Relaxed structures: Ba2Cu2HfS5

In Ba2Cu2HfS5, a fraction x of the S atoms was replaced by Se. Every composition used one cell of 10 atoms with 5 of these sites, and the atoms and the lattice relaxed.

Ba2Cu2HfS5 (C2/m), relaxed in SOGGA (VASP):
{"group": "C2/m", "cell": {"a": 13.398, "b": 3.869, "c": 8.956, "beta": 115.84}, "sites": [["Ba", "4i", 0.178, 0, 0.7027], ["Cu", "4i", 0.0506, 0.5, 0.2877], ["Hf", "2a", 0, 0, 0], ["S", "2d", 0, 0.5, 0.5], ["S", "4i", 0.1114, 0.5, 0.9479], ["S", "4i", 0.1442, 0, 0.3007]]}

Ba2Cu2HfS5 (C2/m), relaxed in HISS (our DFT code):
{"group": "C2/m", "cell": {"a": 13.614, "b": 3.953, "c": 9.29, "beta": 116.5}, "sites": [["Ba", "4i", 0.177, 0, 0.7047], ["Cu", "4i", 0.0551, 0.5, 0.2983], ["Hf", "2a", 0, 0, 0], ["S", "2d", 0, 0.5, 0.5], ["S", "4i", 0.1072, 0.5, 0.9471], ["S", "4i", 0.1433, 0, 0.2913]]}

Ba2Cu2HfSeS4 (C2/m), relaxed in PBEsol (our DFT code):
{"group": "C2/m", "cell": {"a": 13.484, "b": 3.905, "c": 9.25, "beta": 115.32}, "sites": [["Ba", "4i", 0.1824, 0, 0.7165], ["Cu", "4i", 0.0521, 0.5, 0.2794], ["Hf", "2a", 0, 0, 0], ["S", "4i", 0.1096, 0.5, 0.9456], ["S", "4i", 0.1429, 0, 0.2898], ["Se", "2d", 0, 0.5, 0.5]]}

Ba2Cu2HfSeS4 (C2/m), relaxed in SOGGA (VASP):
{"group": "C2/m", "cell": {"a": 13.419, "b": 3.888, "c": 9.182, "beta": 115.22}, "sites": [["Ba", "4i", 0.1824, 0, 0.7164], ["Cu", "4i", 0.0516, 0.5, 0.2779], ["Hf", "2a", 0, 0, 0], ["S", "4i", 0.1104, 0.5, 0.9465], ["S", "4i", 0.1432, 0, 0.2908], ["Se", "2d", 0, 0.5, 0.5]]}

Ba2Cu2HfSeS4 (C2/m), relaxed in HISS (our DFT code):
{"group": "C2/m", "cell": {"a": 13.59, "b": 3.971, "c": 9.583, "beta": 115.81}, "sites": [["Ba", "4i", 0.18, 0, 0.7209], ["Cu", "4i", 0.0574, 0.5, 0.2908], ["Hf", "2a", 0, 0, 0], ["S", "4i", 0.1057, 0.5, 0.9447], ["S", "4i", 0.1427, 0, 0.2784], ["Se", "2d", 0, 0.5, 0.5]]}

Ba2Cu2HfSe3S2 (C2/m), relaxed in PBEsol (our DFT code):
{"group": "C2/m", "cell": {"a": 13.696, "b": 3.972, "c": 9.292, "beta": 115.14}, "sites": [["Ba", "4i", 0.1822, 0, 0.6971], ["Cu", "4i", 0.0541, 0.5, 0.2825], ["Hf", "2a", 0, 0, 0], ["S", "4i", 0.1398, 0, 0.2901], ["Se", "2d", 0, 0.5, 0.5], ["Se", "4i", 0.1178, 0.5, 0.9467]]}

Ba2Cu2HfSe3S2 (C2/m), relaxed in SOGGA (VASP):
{"group": "C2/m", "cell": {"a": 13.621, "b": 3.954, "c": 9.225, "beta": 114.96}, "sites": [["Ba", "4i", 0.1821, 0, 0.6971], ["Cu", "4i", 0.0537, 0.5, 0.2808], ["Hf", "2a", 0, 0, 0], ["S", "4i", 0.14, 0, 0.2905], ["Se", "2d", 0, 0.5, 0.5], ["Se", "4i", 0.1188, 0.5, 0.9474]]}

Ba2Cu2HfSe3S2 (C2/m), relaxed in HISS (our DFT code):
{"group": "C2/m", "cell": {"a": 13.786, "b": 4.047, "c": 9.639, "beta": 115.7}, "sites": [["Ba", "4i", 0.1804, 0, 0.7044], ["Cu", "4i", 0.059, 0.5, 0.2941], ["Hf", "2a", 0, 0, 0], ["S", "4i", 0.1395, 0, 0.2795], ["Se", "2d", 0, 0.5, 0.5], ["Se", "4i", 0.1133, 0.5, 0.946]]}

Ba2Cu2HfSe4S (Cm), relaxed in PBEsol (our DFT code):
{"group": "Cm", "cell": {"a": 13.843, "b": 4.023, "c": 9.359, "beta": 115.78}, "sites": [["Ba", "2a", 0.1772, 0, 0.7122], ["Ba", "2a", 0.3249, 0.5, 0.2918], ["Cu", "2a", 0.0451, 0.5, 0.2751], ["Cu", "2a", 0.4494, 0, 0.7165], ["Hf", "2a", 0.4969, 0.5, 0.0027], ["S", "2a", 0.3923, 0, 0.0494], ["Se", "2a", 0.0005, 0.5, 0.4995], ["Se", "2a", 0.1152, 0.5, 0.95], ["Se", "2a", 0.1472, 0, 0.3045], ["Se", "2a", 0.3514, 0.5, 0.6982]]}

Ba2Cu2HfSe4S (Cm), relaxed in SOGGA (VASP):
{"group": "Cm", "cell": {"a": 13.769, "b": 4.007, "c": 9.291, "beta": 115.67}, "sites": [["Ba", "2a", 0.1772, 0, 0.7128], ["Ba", "2a", 0.3253, 0.5, 0.2919], ["Cu", "2a", 0.0448, 0.5, 0.2735], ["Cu", "2a", 0.4497, 0, 0.7179], ["Hf", "2a", 0.4967, 0.5, 0.0025], ["S", "2a", 0.3912, 0, 0.0484], ["Se", "2a", 0.0008, 0.5, 0.4997], ["Se", "2a", 0.1159, 0.5, 0.9511], ["Se", "2a", 0.1475, 0, 0.3054], ["Se", "2a", 0.3508, 0.5, 0.6967]]}

Ba2Cu2HfSe4S (Cm), relaxed in HISS (our DFT code):
{"group": "Cm", "cell": {"a": 14.012, "b": 4.088, "c": 9.686, "beta": 116.53}, "sites": [["Ba", "2a", 0.175, 0, 0.7109], ["Ba", "2a", 0.3245, 0.5, 0.2858], ["Cu", "2a", 0.0559, 0.5, 0.2964], ["Cu", "2a", 0.4504, 0, 0.7131], ["Hf", "2a", 0.0022, 0, 0.9962], ["S", "2a", 0.1023, 0.5, 0.949], ["Se", "2a", 0.0002, 0.5, 0.5014], ["Se", "2a", 0.1476, 0, 0.2903], ["Se", "2a", 0.3531, 0.5, 0.7049], ["Se", "2a", 0.3889, 0, 0.052]]}

Ba2Cu2HfSe5 (C2/m), relaxed in PBEsol (our DFT code):
{"group": "C2/m", "cell": {"a": 13.894, "b": 4.058, "c": 9.392, "beta": 115.39}, "sites": [["Ba", "4i", 0.1754, 0, 0.7026], ["Cu", "4i", 0.0491, 0.5, 0.2808], ["Hf", "2a", 0, 0, 0], ["Se", "2d", 0, 0.5, 0.5], ["Se", "4i", 0.1157, 0.5, 0.9499], ["Se", "4i", 0.1464, 0, 0.3011]]}

Ba2Cu2HfSe5 (C2/m), relaxed in SOGGA (VASP):
{"group": "C2/m", "cell": {"a": 13.816, "b": 4.042, "c": 9.323, "beta": 115.22}, "sites": [["Ba", "4i", 0.1751, 0, 0.7027], ["Cu", "4i", 0.0487, 0.5, 0.279], ["Hf", "2a", 0, 0, 0], ["Se", "2d", 0, 0.5, 0.5], ["Se", "4i", 0.1167, 0.5, 0.9509], ["Se", "4i", 0.1468, 0, 0.3021]]}

Ba2Cu2HfSe5 (C2/m), relaxed in HISS (our DFT code):
{"group": "C2/m", "cell": {"a": 14.07, "b": 4.127, "c": 9.724, "beta": 116.3}, "sites": [["Ba", "4i", 0.1748, 0, 0.7059], ["Cu", "4i", 0.0543, 0.5, 0.2939], ["Hf", "2a", 0, 0, 0], ["Se", "2d", 0, 0.5, 0.5], ["Se", "4i", 0.1106, 0.5, 0.9484], ["Se", "4i", 0.1459, 0, 0.2917]]}
